Relaxed surfaces of PdSeBr (P42/mmc)

Miller indices refer to the conventional cell with roughly a = 7.4 Å, c = 5.3 Å. A slab's termination, or an adsorbate's site, needn't be the most stable one. Unless it was free, the lattice is the bulk crystal's, which may come from another functional.

A (100) slab (8 Br, 8 Pd and 8 Se atoms), relaxed in RPBE:
24
Lattice="5.512 0 0 0 7.69 0 0 0 29.66" pbc="T T F"
Br 0 1.26 7.015
Pd 0 0.019 9.118
Br 2.756 3.872 9.166
Se 2.756 7.679 9.318
Pd 2.756 1.906 10.898
Pd 2.756 5.796 10.921
Se 0 1.597 11.011
Se 0 6.117 10.986
Se 2.756 0.014 12.495
Br 2.756 3.84 12.643
Pd 0 0.014 12.89
Br 0 1.728 14.847
Br 0 5.962 14.814
Pd 0 7.676 16.77
Br 2.756 3.85 17.017
Se 2.756 7.676 17.165
Se 0 6.093 18.649
Se 0 1.573 18.674
Pd 2.756 1.894 18.739
Pd 2.756 5.784 18.762
Se 2.756 0.011 20.342
Br 2.756 3.818 20.494
Pd 0 7.671 20.542
Br 0 6.43 22.645

A (100) slab with O added as an adsorbate (16 Br, 1 O, 16 Pd and 16 Se atoms), relaxed in RPBE with the first 26 atoms held:
49
Lattice="5.512 7.69 0 -5.512 7.69 0 0 0 29.66" pbc="T T F"
Br 0 1.26 5.765
Br 0 8.95 5.765
Pd 0 0.019 7.868
Br -2.756 3.872 7.916
Br 2.756 3.872 7.916
Pd 0 7.709 7.868
Se -2.756 7.679 8.068
Se 2.756 7.679 8.068
Pd -2.756 9.596 9.648
Pd 2.756 9.596 9.648
Pd -2.756 5.796 9.671
Pd 2.756 5.796 9.671
Se 0 6.117 9.736
Se 0 13.807 9.736
Se 0 1.597 9.761
Se 0 9.287 9.761
Se -2.756 7.704 11.245
Se 2.756 7.704 11.245
Br -2.756 11.53 11.393
Br 2.756 11.53 11.393
Pd 0 0.014 11.64
Pd 0 7.704 11.64
Br 0 1.728 13.597
Br 0 5.962 13.564
Br 0 9.418 13.597
Br 0 13.652 13.564
Pd 0 15.374 15.509
Pd 0 7.561 15.621
Br -2.357 11.545 15.9
Br 2.357 11.545 15.9
Se -2.581 7.653 16.015
Se 2.581 7.653 16.015
O 0 4.23 16.319
Se 0 5.624 17.232
Se 0 1.494 17.462
Se 0 13.958 17.518
Pd -2.747 5.773 17.617
Pd 2.747 5.773 17.617
Se 0 9.135 17.56
Pd -2.649 9.57 17.59
Pd 2.649 9.57 17.59
Se -2.525 7.68 19.2
Se 2.525 7.68 19.2
Br -2.736 11.503 19.341
Br 2.736 11.503 19.341
Pd 0 0.057 19.442
Pd 0 7.796 19.576
Br 0 6.591 21.688
Br 0 14.984 21.817

A (100) slab with O added as an adsorbate (16 Br, 1 O, 16 Pd and 16 Se atoms), relaxed in RPBE with the first 26 atoms held:
49
Lattice="5.512 7.69 0 -5.512 7.69 0 0 0 29.66" pbc="T T F"
Br 0 1.26 5.765
Br 0 8.95 5.765
Pd 0 0.019 7.868
Br -2.756 3.872 7.916
Br 2.756 3.872 7.916
Pd 0 7.709 7.868
Se -2.756 7.679 8.068
Se 2.756 7.679 8.068
Pd -2.756 9.596 9.648
Pd 2.756 9.596 9.648
Pd -2.756 5.796 9.671
Pd 2.756 5.796 9.671
Se 0 6.117 9.736
Se 0 13.807 9.736
Se 0 1.597 9.761
Se 0 9.287 9.761
Se -2.756 7.704 11.245
Se 2.756 7.704 11.245
Br -2.756 11.53 11.393
Br 2.756 11.53 11.393
Pd 0 0.014 11.64
Pd 0 7.704 11.64
Br 0 1.728 13.597
Br 0 5.962 13.564
Br 0 9.418 13.597
Br 0 13.652 13.564
Pd 0.019 7.663 15.507
Pd 5.486 7.683 15.557
Br -2.74 3.882 15.676
Br -2.703 11.571 15.707
Se -2.794 7.669 15.86
Se 2.771 7.704 15.863
Pd -2.762 5.76 17.425
Se 0.153 6.053 17.374
Se -0.001 9.234 17.426
Pd -2.769 9.599 17.418
Se -0.081 1.568 17.476
Pd 2.774 5.838 17.499
Pd 2.752 9.598 17.457
Se -0.152 13.839 17.486
Se -2.797 7.679 18.966
Se 2.512 7.786 19.114
Br -2.733 11.528 19.21
Br 2.748 11.532 19.176
Pd -0.185 7.609 19.294
Pd -5.224 7.735 19.425
O 3.79 7.922 20.235
Br -0.158 6.285 21.342
Br -4.564 6.549 21.479

A (100) slab (16 Br, 16 Pd and 16 Se atoms), relaxed in RPBE with the first 26 atoms held:
48
Lattice="5.512 7.69 0 -5.512 7.69 0 0 0 29.66" pbc="T T F"
Br 0 1.26 5.765
Br 0 8.95 5.765
Pd 0 0.019 7.868
Br -2.756 3.872 7.916
Br 2.756 3.872 7.916
Pd 0 7.709 7.868
Se -2.756 7.679 8.068
Se 2.756 7.679 8.068
Pd -2.756 9.596 9.648
Pd 2.756 9.596 9.648
Pd -2.756 5.796 9.671
Pd 2.756 5.796 9.671
Se 0 6.117 9.736
Se 0 13.807 9.736
Se 0 1.597 9.761
Se 0 9.287 9.761
Se -2.756 7.704 11.245
Se 2.756 7.704 11.245
Br -2.756 11.53 11.393
Br 2.756 11.53 11.393
Pd 0 0.014 11.64
Pd 0 7.704 11.64
Br 0 1.728 13.597
Br 0 5.962 13.564
Br 0 9.418 13.597
Br 0 13.652 13.564
Pd -0.009 15.362 15.505
Pd 0.015 7.682 15.55
Br -2.74 11.555 15.747
Br -2.734 3.858 15.766
Se -2.643 7.658 15.909
Se 2.659 7.735 15.889
Se 0.055 1.537 17.428
Se 0.112 6.016 17.358
Se -0.034 9.325 17.412
Se -0.112 13.829 17.425
Pd -2.692 5.778 17.509
Pd 2.733 5.833 17.488
Pd -2.716 9.581 17.471
Pd 2.73 9.613 17.493
Se -2.593 7.693 19.081
Se 2.614 7.738 19.101
Br -2.735 3.835 19.241
Pd 0.014 7.679 19.243
Br -2.755 11.527 19.216
Pd -5.472 7.671 19.315
Br 0.048 6.493 21.398
Br 0.042 14.147 21.418

A (100) slab with O2H added as an adsorbate (16 Br, 1 H, 2 O, 16 Pd and 16 Se atoms), relaxed in RPBE with the first 26 atoms held:
51
Lattice="5.512 7.69 0 -5.512 7.69 0 0 0 29.66" pbc="T T F"
Br 0 1.26 5.765
Br 0 8.95 5.765
Pd 0 0.019 7.868
Br -2.756 3.872 7.916
Br 2.756 3.872 7.916
Pd 0 7.709 7.868
Se -2.756 7.679 8.068
Se 2.756 7.679 8.068
Pd -2.756 9.596 9.648
Pd 2.756 9.596 9.648
Pd -2.756 5.796 9.671
Pd 2.756 5.796 9.671
Se 0 6.117 9.736
Se 0 13.807 9.736
Se 0 1.597 9.761
Se 0 9.287 9.761
Se -2.756 7.704 11.245
Se 2.756 7.704 11.245
Br -2.756 11.53 11.393
Br 2.756 11.53 11.393
Pd 0 0.014 11.64
Pd 0 7.704 11.64
Br 0 1.728 13.597
Br 0 5.962 13.564
Br 0 9.418 13.597
Br 0 13.652 13.564
Pd 0.003 7.676 15.469
Pd 0.005 15.369 15.608
Br -2.755 3.861 15.741
Br -2.741 11.551 15.744
Se -2.866 7.684 15.897
Se 2.876 7.68 15.898
Se 0 6.063 17.298
Se 0.012 9.287 17.333
Se 0.002 1.619 17.477
Pd -2.739 5.792 17.488
Pd 2.748 5.791 17.491
Pd -2.75 9.594 17.465
Pd 2.762 9.592 17.464
Se 0.011 13.801 17.543
Se -2.605 7.707 19.063
Se 2.618 7.706 19.066
Br -2.719 3.828 19.204
Br 2.735 3.829 19.206
Pd 0.007 7.674 19.196
Pd 0.009 0.043 19.376
O -0.004 1.598 20.725
Br 0.014 13.706 21.197
Br 0.002 6.521 21.364
O 0.013 1.353 22.097
H 0.017 0.353 22.165
